Relaxed point defects in ZnSbAlTe (P3m1)

Each is one defect in a periodic cell, named by the atoms that it adds and removes. Nearby atoms may have rearranged, and its site needn't be the most stable one. Unless it was free, the lattice is the bulk crystal's, which may come from another functional.

One Te vacancy (Al21Sb21Te20Zn21, charge +2), relaxed in r2SCAN+rVV10:
83
Lattice="8.6682 7.5068 0 10.8352 -3.7534 0 4.3341 0 -21.1826" pbc="T T T"
Zn 17.33 0.016 -21.167
Zn 15.18 3.734 -21.159
Zn 19.486 3.773 -21.166
Zn 8.183 -0.259 -21.013
Zn 13.483 -0.29 -21.007
Zn 10.83 4.304 -21.02
Sb 4.338 -0.005 -18.599
Sb 17.311 0.002 -18.586
Sb 19.513 3.72 -18.585
Sb 15.191 3.767 -18.581
Sb 8.68 0.004 -18.533
Sb 12.989 0 -18.531
Sb 10.838 3.731 -18.54
Al 10.833 -1.295 -17.707
Al 15.171 -1.263 -17.675
Al 8.632 2.528 -17.707
Al 13.04 2.525 -17.703
Al 17.338 2.503 -17.696
Al 10.851 6.264 -17.679
Al 15.157 6.267 -17.673
Sb 10.834 -1.26 -15.03
Sb 15.173 -1.263 -15.005
Sb 8.665 2.497 -15.03
Sb 13 2.494 -15.024
Sb 17.333 2.496 -15.022
Sb 15.164 6.247 -15.004
Sb 10.832 6.255 -15.006
Al 10.83 1.25 -14.169
Al 15.169 1.253 -14.158
Al 19.496 1.252 -14.157
Al 12.996 5.003 -14.151
Al 17.337 5.004 -14.158
Al 12.999 -2.496 -14.149
Al 6.506 1.251 -14.149
Sb 13.001 -2.508 -11.466
Sb 6.501 1.245 -11.464
Sb 10.83 1.244 -11.48
Sb 15.167 1.247 -11.473
Sb 8.662 4.999 -11.471
Sb 12.998 4.999 -11.468
Sb 17.337 5 -11.472
Al 4.333 0.003 -10.623
Al 8.666 0.001 -10.624
Al 12.999 0.005 -10.635
Al 17.332 0.002 -10.622
Al 10.83 3.753 -10.636
Al 15.168 3.758 -10.634
Al 19.501 3.755 -10.628
Te 4.337 0.002 -7.95
Te 8.664 0.001 -7.955
Te 12.987 0.001 -7.969
Te 10.847 3.746 -7.97
Te 15.169 3.746 -7.968
Te 19.499 3.744 -7.965
Te 6.501 3.75 -7.951
Zn 6.501 -1.263 -7.094
Zn 10.828 -1.257 -7.099
Zn 15.152 -1.235 -7.096
Zn 8.686 2.515 -7.098
Zn 13.008 2.503 -7.079
Zn 17.332 2.508 -7.09
Zn 10.834 6.254 -7.103
Te 6.497 -1.305 -4.465
Te 10.858 -1.265 -4.497
Te 4.289 2.53 -4.466
Te 8.713 2.52 -4.468
Te 13.003 2.498 -4.473
Te 17.332 2.528 -4.486
Te 10.814 6.234 -4.499
Zn 6.498 1.256 -4.206
Zn 8.722 -2.483 -3.585
Zn 2.149 1.198 -3.595
Zn 10.867 1.205 -3.595
Zn 15.193 1.307 -3.586
Zn 8.63 5.048 -3.589
Zn 12.945 5.004 -3.59
Te 8.667 -2.557 -0.991
Te 2.144 1.291 -1
Te 10.855 1.267 -0.995
Te 15.12 1.276 -0.988
Te 8.717 4.991 -0.994
Te 13.002 4.985 -0.993
Zn 8.684 7.493 -0.019

One Te vacancy (Al21Sb21Te20Zn21, charge -2), relaxed in r2SCAN+rVV10:
83
Lattice="8.6682 7.5068 0 10.8352 -3.7534 0 4.3341 0 -21.1826" pbc="T T T"
Sb 4.347 0.02 -18.633
Sb 8.662 0.012 -18.601
Sb 12.993 0.047 -18.594
Sb 17.339 0.014 -18.643
Sb 19.519 3.745 -18.622
Sb 10.833 3.766 -18.623
Sb 15.162 3.765 -18.587
Al 10.837 -1.238 -17.728
Al 15.167 -1.216 -17.738
Al 8.661 2.531 -17.719
Al 17.341 2.521 -17.72
Al 21.694 2.522 -17.717
Al 12.991 2.56 -17.653
Al 15.162 6.28 -17.694
Sb 10.841 -1.207 -15.025
Sb 15.16 -1.188 -15.044
Sb 17.333 2.547 -15.021
Sb 8.646 2.551 -15.024
Sb 10.855 6.303 -15.012
Sb 15.161 6.303 -14.987
Sb 12.986 2.622 -14.93
Al 13.014 -2.446 -14.118
Al 6.474 1.316 -14.11
Al 10.814 1.313 -14.126
Al 15.153 1.318 -14.113
Al 19.51 1.314 -14.13
Al 17.342 5.062 -14.108
Al 13.002 5.149 -13.935
Sb 8.695 5.106 -11.45
Sb 13.036 -2.434 -11.44
Sb 6.431 1.333 -11.43
Sb 15.141 1.339 -11.431
Sb 10.778 1.358 -11.445
Sb 17.333 5.082 -11.419
Sb 13.005 5.326 -11.181
Al 12.932 0.079 -10.612
Al 17.365 0.101 -10.601
Al 8.602 0.105 -10.539
Al 10.872 3.868 -10.541
Al 15.135 3.858 -10.535
Al 19.526 3.86 -10.541
Al 4.317 0.44 -9.988
Te 12.914 -0.124 -7.98
Te 6.45 3.71 -7.966
Te 8.344 -0.108 -7.908
Te 10.847 3.686 -7.901
Te 15.253 3.688 -7.894
Te 19.78 3.661 -7.918
Zn 4.291 1.863 -7.794
Zn 10.647 -1.326 -7.159
Zn 8.619 2.418 -7.114
Zn 13.046 2.374 -7.12
Zn 17.53 2.48 -7.1
Zn 5.655 -1.38 -7.036
Zn 11.884 6.114 -7.023
Te 4.328 2.332 -4.861
Te 6.499 -1.318 -4.478
Te 10.835 -1.311 -4.519
Te 8.65 2.443 -4.486
Te 13.011 2.444 -4.488
Te 17.358 2.438 -4.484
Te 10.866 6.187 -4.518
Zn 15.174 1.071 -3.747
Zn 2.24 1.202 -3.672
Zn 6.415 1.209 -3.66
Zn 8.674 -2.542 -3.592
Zn 10.828 1.199 -3.608
Zn 8.7 4.951 -3.604
Zn 13.009 4.984 -3.533
Te 15.187 1.191 -1.089
Te 8.667 -2.512 -0.977
Te 2.187 1.24 -1.04
Te 6.482 1.235 -1.028
Te 10.832 1.237 -0.985
Te 8.678 4.989 -0.989
Te 13.009 4.969 -0.935
Zn 0.021 0.004 -0.079
Zn 13.021 -0.009 -0.086
Zn 6.503 3.734 -0.069
Zn 15.183 3.696 -0.074
Zn 4.331 -0.004 -0.041
Zn 8.65 0.016 -0.041
Zn 10.827 3.743 -0.025

One Te vacancy (Al21Sb21Te20Zn21, charge -3, atomic moments summing to 0.5 μB), relaxed in r2SCAN+rVV10:
83
Lattice="8.6682 7.5068 0 10.8352 -3.7534 0 4.3341 0 -21.1826" pbc="T T T"
Sb 4.339 0.003 -18.632
Sb 8.677 -0.005 -18.584
Sb 12.998 0.02 -18.609
Sb 17.336 0.004 -18.626
Sb 19.52 3.744 -18.611
Sb 10.836 3.757 -18.625
Sb 15.169 3.754 -18.593
Al 10.853 -1.251 -17.685
Al 15.165 -1.239 -17.722
Al 8.668 2.518 -17.707
Al 12.995 2.53 -17.674
Al 17.345 2.512 -17.704
Al 10.853 6.263 -17.694
Al 15.165 6.267 -17.69
Sb 10.873 -1.256 -14.978
Sb 15.166 -1.247 -15.03
Sb 8.659 2.513 -15.014
Sb 17.344 2.513 -15.01
Sb 13.003 2.557 -14.966
Sb 10.861 6.266 -14.993
Sb 15.167 6.268 -14.992
Al 6.489 1.275 -14.081
Al 10.832 1.276 -14.111
Al 15.166 1.263 -14.116
Al 19.518 1.274 -14.101
Al 17.348 5.029 -14.093
Al 13.044 -2.502 -14.013
Al 13.012 5.068 -13.963
Sb 6.437 1.26 -11.406
Sb 10.836 1.302 -11.437
Sb 15.165 1.262 -11.444
Sb 17.363 5.028 -11.412
Sb 8.708 5.054 -11.425
Sb 13.177 -2.554 -11.318
Sb 13.035 5.241 -11.252
Al 12.975 -0.008 -10.587
Al 8.64 0.07 -10.572
Al 6.542 3.783 -10.58
Al 15.145 3.782 -10.576
Al 10.907 3.822 -10.535
Al 19.576 3.827 -10.535
Al 4.503 0.231 -9.716
Te 12.903 -0.035 -7.95
Te 8.393 -0.06 -7.937
Te 6.39 3.689 -7.948
Te 15.217 3.697 -7.935
Te 19.723 3.705 -7.901
Te 10.833 3.848 -7.894
Zn 4.095 1.768 -7.636
Zn 5.681 -1.238 -7.442
Zn 10.668 -1.276 -7.159
Zn 8.64 2.497 -7.165
Zn 12.972 2.476 -7.142
Zn 17.476 2.467 -7.149
Zn 11.909 6.55 -7.047
Te 4.3 2.412 -4.76
Te 6.446 -1.273 -4.647
Te 10.805 -1.264 -4.508
Te 8.624 2.478 -4.513
Te 12.99 2.499 -4.498
Te 17.332 2.478 -4.51
Te 10.845 6.242 -4.524
Zn 8.595 -2.483 -3.66
Zn 15.149 1.139 -3.724
Zn 2.205 1.242 -3.651
Zn 6.401 1.201 -3.678
Zn 10.809 1.255 -3.63
Zn 8.677 4.992 -3.63
Zn 13.007 5.047 -3.582
Te 15.17 1.227 -1.061
Te 8.648 -2.501 -1.017
Te 6.476 1.245 -1.034
Te 10.819 1.249 -0.994
Te 2.175 1.257 -1.014
Te 8.671 5.002 -0.996
Te 13.005 4.994 -0.961
Zn 10.835 -3.733 -0.082
Zn 8.638 0.012 -0.058
Zn 13.003 0.01 -0.073
Zn 6.492 3.749 -0.077
Zn 15.173 3.73 -0.061
Zn 4.331 0.007 -0.032
Zn 10.827 3.753 -0.033

One Sb vacancy (Al21Sb20Te21Zn21, charge +3), relaxed in r2SCAN+rVV10:
83
Lattice="8.6682 7.5068 0 10.8352 -3.7534 0 4.3341 0 -21.1826" pbc="T T T"
Sb 8.686 0.033 -18.671
Sb 12.934 0.013 -18.664
Sb 17.396 -0.028 -18.675
Sb 10.857 3.726 -18.667
Sb 15.16 3.69 -18.664
Sb 19.495 3.808 -18.686
Al 10.818 -1.238 -17.665
Al 8.683 2.496 -17.656
Al 12.993 2.508 -17.658
Al 17.366 2.486 -17.724
Al 15.161 -0.703 -17.529
Al 21.205 2.25 -17.526
Al 15.643 5.974 -17.516
Sb 15.172 -1.284 -14.971
Sb 10.801 -1.246 -15.009
Sb 8.699 2.516 -15.002
Sb 13.009 2.46 -15.001
Sb 17.341 2.491 -15.038
Sb 10.854 6.26 -14.962
Sb 15.153 6.259 -14.96
Al 12.956 -2.473 -14.123
Al 10.837 1.248 -14.096
Al 6.549 1.279 -14.12
Al 15.189 1.26 -14.097
Al 19.486 1.261 -14.089
Al 13.002 4.951 -14.118
Al 17.34 4.981 -14.092
Sb 13.001 -2.509 -11.454
Sb 6.501 1.243 -11.449
Sb 10.836 1.246 -11.431
Sb 15.169 1.247 -11.431
Sb 8.665 5.002 -11.425
Sb 12.999 4.996 -11.45
Sb 17.337 4.996 -11.426
Al 4.332 0 -10.599
Al 8.667 0.003 -10.582
Al 13 -0.002 -10.584
Al 6.498 3.751 -10.581
Al 10.834 3.756 -10.582
Al 15.166 3.757 -10.581
Al 19.508 3.759 -10.574
Te 4.329 -0.007 -7.946
Te 8.665 -0.002 -7.935
Te 12.999 -0.007 -7.937
Te 10.838 3.75 -7.933
Te 6.5 3.751 -7.935
Te 15.17 3.75 -7.935
Te 19.505 3.751 -7.927
Zn 6.496 -1.25 -7.058
Zn 4.334 2.5 -7.065
Zn 8.669 2.508 -7.056
Zn 13.005 2.502 -7.06
Zn 10.831 -1.246 -7.047
Zn 17.335 2.505 -7.049
Zn 10.835 6.254 -7.043
Te 6.491 -1.249 -4.464
Te 10.831 -1.249 -4.451
Te 4.344 2.504 -4.472
Te 8.673 2.494 -4.462
Te 13.004 2.5 -4.466
Te 17.342 2.505 -4.451
Te 10.838 6.26 -4.448
Zn 8.651 -2.487 -3.609
Zn 13.017 -2.479 -3.621
Zn 6.503 1.257 -3.602
Zn 10.843 1.26 -3.603
Zn 15.169 1.257 -3.62
Zn 8.674 4.993 -3.608
Zn 13.001 5.001 -3.607
Te 8.623 -2.463 -0.975
Te 15.146 1.23 -1.008
Te 2.214 1.275 -0.982
Te 6.495 1.255 -0.989
Te 10.829 1.286 -0.991
Te 8.66 4.954 -0.97
Te 13.028 4.996 -0.999
Zn 19.501 3.764 -0.74
Zn 4.361 -0.04 -0.112
Zn 12.956 0.044 -0.11
Zn 8.684 0.07 -0.103
Zn 15.157 3.701 -0.122
Zn 6.444 3.758 -0.105
Zn 10.888 3.787 -0.099

One Sb vacancy (Al21Sb20Te21Zn21, charge -3), loosely relaxed in r2SCAN+rVV10:
83
Lattice="8.6682 7.5068 0 10.8352 -3.7534 0 4.3341 0 -21.1826" pbc="T T T"
Zn 4.358 0.006 -21.171
Zn 15.175 3.755 -21.179
Zn 13.047 -0.01 -21.144
Sb 4.377 -0.001 -18.562
Sb 8.716 -0.012 -18.583
Sb 17.364 -0.002 -18.603
Sb 10.872 3.755 -18.592
Sb 15.195 3.76 -18.569
Sb 19.537 3.752 -18.574
Sb 13.075 -0.015 -18.523
Al 8.696 2.511 -17.708
Al 13.03 2.514 -17.656
Al 17.363 2.504 -17.681
Al 10.871 6.262 -17.663
Al 15.255 -1.264 -17.592
Al 10.886 -1.247 -17.647
Al 15.214 6.273 -17.641
Sb 10.904 -1.251 -14.963
Sb 6.574 -1.15 -14.966
Sb 8.691 2.512 -15.047
Sb 13.037 2.53 -14.975
Sb 17.366 2.486 -15.008
Sb 10.89 6.267 -14.98
Sb 15.357 -1.312 -14.884
Al 13.109 -2.477 -14.072
Al 15.185 1.237 -14.106
Al 10.844 1.295 -14.103
Al 8.714 5.007 -14.101
Al 17.363 4.994 -14.105
Al 13.094 5.057 -14.078
Al 6.733 1.3 -13.656
Sb 13.259 -2.57 -11.388
Sb 10.467 1.231 -11.446
Sb 15.114 1.152 -11.437
Sb 8.462 4.903 -11.433
Sb 13.048 5.135 -11.394
Sb 17.356 5.129 -11.436
Al 7.648 0.298 -11.291
Al 6.298 2.987 -11.022
Al 12.797 -0.006 -10.714
Al 15.209 3.718 -10.711
Al 19.552 3.73 -10.7
Al 10.79 3.797 -10.722
Al 5.047 0.302 -10.588
Te 8.57 0.019 -8.173
Te 6.444 3.716 -8.126
Te 12.935 -0.005 -7.996
Te 10.77 3.751 -8
Te 15.155 3.755 -7.99
Te 19.466 3.757 -7.994
Te 4.338 0.001 -7.941
Zn 10.69 -1.188 -7.158
Zn 8.547 2.444 -7.153
Zn 17.298 2.417 -7.153
Zn 6.541 -1.206 -7.083
Zn 15.177 -1.228 -7.102
Zn 12.962 2.522 -7.143
Zn 10.809 6.262 -7.122
Te 6.5 -1.258 -4.458
Te 10.809 -1.25 -4.512
Te 4.327 2.509 -4.472
Te 8.65 2.501 -4.512
Te 12.988 2.498 -4.504
Te 17.329 2.494 -4.504
Te 10.831 6.254 -4.489
Zn 8.665 -2.508 -3.567
Zn 12.985 -2.486 -3.592
Zn 6.505 1.258 -3.556
Zn 10.812 1.256 -3.594
Zn 15.163 1.263 -3.577
Zn 8.658 5.002 -3.586
Zn 12.999 4.999 -3.575
Te 8.694 -2.509 -0.956
Te 2.183 1.247 -0.976
Te 10.842 1.253 -0.978
Te 15.179 1.257 -0.965
Te 8.682 5.008 -0.971
Te 13.013 4.996 -0.963
Te 6.539 1.238 -0.943
Zn 4.359 0.001 -0.01
Zn 13.003 0.003 -0.026
Zn 6.518 3.756 -0.019
Zn 15.19 3.764 -0.001

One Sb vacancy (Al21Sb20Te21Zn21, charge +1), relaxed in r2SCAN+rVV10:
83
Lattice="8.6682 7.5068 0 10.8352 -3.7534 0 4.3341 0 -21.1826" pbc="T T T"
Zn 13.01 0.049 -21.176
Zn 17.309 0.042 -21.166
Zn 10.795 3.766 -21.159
Zn 15.219 3.784 -21.171
Sb 12.983 -0.133 -18.586
Sb 17.231 -0.118 -18.573
Sb 8.588 0.098 -18.598
Sb 19.606 3.706 -18.599
Sb 10.951 3.894 -18.568
Sb 15.192 3.872 -18.574
Al 15.093 -1.727 -17.755
Al 10.73 -1.282 -17.732
Al 13.065 2.444 -17.749
Al 17.352 2.45 -17.721
Al 8.703 2.627 -17.716
Al 15.016 6.421 -17.692
Al 11.132 6.49 -17.723
Sb 15.16 -1.322 -15.078
Sb 13.007 2.484 -15.057
Sb 10.828 -1.263 -15.045
Sb 8.675 2.503 -15.034
Sb 17.341 2.484 -15.047
Sb 10.873 6.273 -15.045
Sb 15.135 6.275 -15.022
Al 10.839 1.247 -14.169
Al 15.167 1.217 -14.22
Al 19.524 1.262 -14.189
Al 17.326 5.003 -14.195
Al 12.993 -2.5 -14.124
Al 6.502 1.27 -14.135
Al 12.997 4.987 -14.14
Sb 6.502 1.247 -11.452
Sb 10.834 1.242 -11.474
Sb 15.168 1.224 -11.513
Sb 8.676 5.009 -11.489
Sb 12.996 4.988 -11.458
Sb 17.323 4.995 -11.495
Sb 12.993 -2.507 -11.445
Al 4.331 -0.002 -10.605
Al 8.669 -0.006 -10.609
Al 13.003 0.007 -10.603
Al 17.341 0.011 -10.62
Al 15.168 3.734 -10.627
Al 10.825 3.751 -10.604
Al 19.488 3.758 -10.605
Te 15.168 3.742 -7.957
Te 6.503 3.755 -7.953
Te 4.333 -0.004 -7.94
Te 8.662 -0.007 -7.944
Te 13.003 0.003 -7.939
Te 10.83 3.747 -7.939
Te 19.497 3.754 -7.937
Zn 6.495 -1.259 -7.04
Zn 10.834 -1.24 -7.039
Zn 4.339 2.508 -7.045
Zn 8.662 2.504 -7.04
Zn 13 2.511 -7.035
Zn 17.331 2.504 -7.037
Zn 10.833 6.255 -7.039
Te 6.487 -1.245 -4.444
Te 10.829 -1.241 -4.443
Te 4.346 2.508 -4.449
Te 8.669 2.494 -4.443
Te 12.997 2.507 -4.439
Te 17.332 2.492 -4.441
Te 10.835 6.258 -4.443
Zn 8.651 -2.498 -3.593
Zn 13.009 -2.481 -3.589
Zn 8.672 4.996 -3.567
Zn 6.504 1.262 -3.53
Zn 10.836 1.266 -3.53
Zn 15.155 1.258 -3.543
Zn 12.999 5.008 -3.54
Te 8.624 -2.468 -0.974
Te 2.213 1.288 -0.969
Te 15.151 1.234 -0.946
Te 6.505 1.266 -0.928
Te 10.83 1.283 -0.929
Te 8.666 4.955 -0.947
Te 13.031 5.012 -0.945
Zn 19.505 3.767 -0.67
Zn 4.358 -0.008 -0.014
Zn 15.164 3.721 -0.017

One Sb vacancy (Al21Sb20Te21Zn21, charge -1), relaxed in r2SCAN+rVV10:
83
Lattice="8.6682 7.5068 0 10.8352 -3.7534 0 4.3341 0 -21.1826" pbc="T T T"
Zn 8.66 0.013 -21.18
Zn 15.148 3.81 -21.129
Sb 4.36 0.035 -18.589
Sb 8.674 0.035 -18.555
Sb 13.011 0.042 -18.59
Sb 17.33 0.067 -18.619
Sb 10.821 3.797 -18.6
Sb 19.505 3.793 -18.589
Sb 15.153 3.862 -18.493
Al 10.856 -1.206 -17.677
Al 15.188 -1.204 -17.73
Al 8.643 2.56 -17.721
Al 12.979 2.558 -17.697
Al 17.327 2.568 -17.686
Al 21.682 2.558 -17.717
Al 15.176 6.393 -17.538
Sb 10.854 -1.191 -14.978
Sb 15.178 -1.162 -15.043
Sb 8.631 2.603 -15.029
Sb 12.931 2.6 -15.011
Sb 17.311 2.588 -14.999
Sb 10.875 6.347 -15.035
Sb 6.514 -0.96 -14.761
Al 15.094 1.344 -14.184
Al 19.541 1.366 -14.173
Al 13.051 -2.425 -14.1
Al 10.763 1.332 -14.095
Al 13.034 5.106 -14.104
Al 17.326 5.101 -14.093
Al 6.485 1.672 -13.739
Sb 15.064 1.107 -11.521
Sb 8.604 4.956 -11.505
Sb 13.359 -2.635 -11.419
Sb 10.477 1.155 -11.411
Al 6.437 3.234 -11.365
Sb 13.069 4.939 -11.429
Sb 17.421 5 -11.412
Al 12.821 -0.102 -10.682
Al 15.258 3.606 -10.675
Al 5.067 -0.056 -10.603
Al 7.974 -0.04 -10.592
Al 10.795 3.709 -10.648
Al 19.677 3.717 -10.63
Te 6.497 3.571 -8.35
Te 4.394 -0.092 -7.969
Te 8.63 -0.076 -7.956
Te 12.998 -0.069 -7.997
Te 10.808 3.679 -7.969
Te 15.188 3.667 -7.988
Te 19.525 3.68 -7.968
Zn 17.34 2.302 -7.221
Zn 4.419 2.451 -7.16
Zn 10.836 -1.298 -7.087
Zn 12.998 2.446 -7.094
Zn 8.562 2.455 -7.125
Zn 10.866 6.185 -7.093
Zn 6.516 -1.328 -6.992
Te 17.359 2.439 -4.574
Te 10.832 -1.261 -4.478
Te 4.352 2.489 -4.537
Te 8.65 2.488 -4.508
Te 13.002 2.486 -4.478
Te 10.853 6.243 -4.483
Te 6.51 -1.294 -4.407
Zn 8.692 -2.558 -3.582
Zn 13.021 -2.494 -3.591
Zn 6.497 1.247 -3.556
Zn 15.19 1.24 -3.599
Zn 10.82 1.262 -3.562
Zn 8.677 4.989 -3.58
Zn 12.993 4.989 -3.532
Te 8.696 -2.513 -0.972
Te 2.187 1.278 -0.981
Te 6.496 1.253 -0.953
Te 15.177 1.272 -0.993
Te 8.662 5.016 -0.972
Te 10.823 1.296 -0.949
Te 12.994 5.008 -0.931
Zn 0.039 0.014 -0.023
Zn 8.672 0.009 -0.024
Zn 13.001 0.042 -0.046
Zn 6.492 3.768 -0.027
Zn 15.183 3.777 -0.02

One Sb vacancy (Al21Sb20Te21Zn21, charge +2, atomic moments summing to 0.2 μB), relaxed in r2SCAN+rVV10:
83
Lattice="8.6682 7.5068 0 10.8352 -3.7534 0 4.3341 0 -21.1826" pbc="T T T"
Sb 19.535 3.766 -18.652
Sb 8.634 0.045 -18.635
Sb 12.938 -0.047 -18.643
Sb 17.365 -0.029 -18.646
Sb 10.887 3.753 -18.638
Sb 15.183 3.759 -18.618
Al 10.772 -1.255 -17.692
Al 8.69 2.53 -17.682
Al 13.033 2.473 -17.704
Al 17.367 2.484 -17.712
Al 15.157 -1.084 -17.642
Al 21.506 2.402 -17.611
Al 15.276 6.202 -17.632
Sb 10.818 -1.253 -15.023
Sb 15.174 -1.285 -15.001
Sb 8.688 2.509 -15.014
Sb 13.01 2.477 -15.03
Sb 17.346 2.494 -15.035
Sb 10.859 6.259 -14.979
Sb 15.15 6.265 -14.991
Al 12.979 -2.483 -14.128
Al 6.53 1.268 -14.125
Al 10.842 1.251 -14.13
Al 15.182 1.254 -14.145
Al 19.499 1.257 -14.121
Al 13.01 4.972 -14.124
Al 17.334 4.998 -14.139
Sb 12.998 -2.506 -11.451
Sb 10.834 1.244 -11.45
Sb 15.169 1.241 -11.46
Sb 17.331 4.998 -11.456
Sb 6.501 1.246 -11.448
Sb 8.665 5.002 -11.442
Sb 12.999 4.991 -11.449
Al 4.331 0 -10.601
Al 8.667 0.001 -10.59
Al 13.001 0.005 -10.591
Al 17.333 0.003 -10.589
Al 10.83 3.753 -10.588
Al 15.169 3.751 -10.595
Al 19.499 3.76 -10.587
Te 4.331 -0.009 -7.942
Te 8.663 -0.003 -7.935
Te 13.001 -0.004 -7.936
Te 10.836 3.749 -7.933
Te 15.172 3.746 -7.94
Te 6.499 3.751 -7.936
Te 19.503 3.752 -7.931
Zn 4.333 2.499 -7.051
Zn 6.495 -1.254 -7.046
Zn 10.832 -1.246 -7.042
Zn 8.667 2.507 -7.046
Zn 13.004 2.505 -7.048
Zn 17.338 2.504 -7.042
Zn 10.835 6.254 -7.039
Te 6.495 -1.246 -4.457
Te 4.339 2.504 -4.461
Te 8.671 2.491 -4.453
Te 13.002 2.503 -4.458
Te 10.83 -1.254 -4.447
Te 17.341 2.497 -4.445
Te 10.837 6.26 -4.445
Zn 8.651 -2.496 -3.597
Zn 13.011 -2.484 -3.594
Zn 6.5 1.26 -3.578
Zn 10.843 1.257 -3.584
Zn 15.163 1.259 -3.596
Zn 8.677 4.993 -3.592
Zn 13.004 5.005 -3.592
Te 8.625 -2.468 -0.972
Te 15.159 1.238 -0.991
Te 2.212 1.278 -0.967
Te 6.497 1.255 -0.973
Te 10.832 1.282 -0.975
Te 8.671 4.957 -0.961
Te 13.026 5 -0.986
Zn 19.502 3.766 -0.677
Zn 4.362 -0.03 -0.062
Zn 12.976 0.049 -0.072
Zn 8.679 0.062 -0.066
Zn 15.159 3.713 -0.08
Zn 6.459 3.758 -0.067
Zn 10.889 3.777 -0.042

One Sb vacancy (Al21Sb20Te21Zn21, charge -2, atomic moments summing to 0.4 μB), relaxed in r2SCAN+rVV10:
83
Lattice="8.6682 7.5068 0 10.8352 -3.7534 0 4.3341 0 -21.1826" pbc="T T T"
Zn 15.161 3.799 -21.145
Sb 4.356 0.03 -18.58
Sb 8.679 0.031 -18.577
Sb 13.02 0.042 -18.583
Sb 17.334 0.049 -18.612
Sb 10.832 3.794 -18.596
Sb 19.511 3.789 -18.583
Sb 15.168 3.838 -18.52
Al 10.857 -1.205 -17.673
Al 15.191 -1.211 -17.692
Al 21.681 2.549 -17.686
Al 8.656 2.55 -17.712
Al 12.993 2.559 -17.679
Al 17.336 2.552 -17.683
Al 15.185 6.363 -17.572
Sb 10.862 -1.21 -14.981
Sb 15.229 -1.219 -15.01
Sb 17.323 2.546 -15.003
Sb 8.634 2.56 -15.032
Sb 12.965 2.581 -14.994
Sb 10.864 6.313 -15.002
Sb 6.529 -1.032 -14.837
Al 15.118 1.295 -14.158
Al 13.06 -2.441 -14.096
Al 10.786 1.32 -14.107
Al 19.526 1.311 -14.129
Al 13.048 5.093 -14.079
Al 17.335 5.058 -14.105
Al 6.542 1.526 -13.699
Sb 15.091 1.103 -11.496
Sb 8.504 4.841 -11.466
Sb 13.31 -2.629 -11.417
Sb 10.512 1.191 -11.429
Sb 17.414 4.984 -11.427
Sb 13.09 5.101 -11.399
Al 6.283 2.957 -11.235
Al 7.97 0.016 -10.757
Al 12.822 -0.084 -10.705
Al 15.219 3.638 -10.693
Al 19.632 3.643 -10.662
Al 10.819 3.764 -10.684
Al 5.17 0.251 -10.643
Te 6.471 3.641 -8.222
Te 12.99 -0.056 -8.001
Te 4.387 -0.033 -7.993
Te 8.623 -0.047 -8.037
Te 10.804 3.71 -7.985
Te 15.179 3.699 -7.987
Te 19.511 3.696 -7.98
Zn 17.327 2.338 -7.17
Zn 10.805 -1.27 -7.119
Zn 4.402 2.472 -7.103
Zn 8.557 2.46 -7.139
Zn 12.987 2.463 -7.12
Zn 10.874 6.223 -7.111
Zn 6.511 -1.276 -7.042
Te 10.827 -1.259 -4.492
Te 4.339 2.498 -4.486
Te 8.659 2.487 -4.512
Te 13.003 2.493 -4.493
Te 17.352 2.464 -4.53
Te 10.854 6.246 -4.488
Te 6.51 -1.279 -4.437
Zn 8.682 -2.537 -3.575
Zn 13.007 -2.497 -3.587
Zn 6.503 1.25 -3.565
Zn 10.829 1.258 -3.581
Zn 15.181 1.253 -3.585
Zn 8.68 4.99 -3.587
Zn 13.002 4.993 -3.549
Te 8.689 -2.501 -0.968
Te 2.175 1.271 -0.976
Te 6.502 1.263 -0.958
Te 10.832 1.29 -0.965
Te 15.174 1.275 -0.978
Te 8.673 5.018 -0.976
Te 13.002 5.01 -0.945
Zn 0.021 0.014 -0.012
Zn 4.333 0.016 -0.012
Zn 8.676 0.017 -0.019
Zn 12.999 0.034 -0.034
Zn 6.503 3.779 -0.023
Zn 15.184 3.781 -0.012
